Relaxed crystal structures

NaF (P63/mmc), relaxed in r2SCAN:
{"group": "P6_3/mmc", "cell": {"a": 3.209, "c": 10.902}, "sites": [["Na", "4f", "1/3", "2/3", 0.1229], ["F", "2a", 0, 0, 0], ["F", "2d", "1/3", "2/3", 0.75]]}

Na3GaF6 (R3), relaxed in r2SCAN:
{"group": "R3", "cell": {"a": 5.521, "c": 14.22}, "sites": [["Ga", "3a", 0, 0, 0], ["Na", "3a", 0, 0, 0.5069], ["Na", "3a", 0, 0, 0.2916], ["Na", "3a", 0, 0, 0.7858], ["F", "9b", 0.0494, 0.3104, 0.0714], ["F", "9b", 0.6217, 0.9222, 0.5847]]}
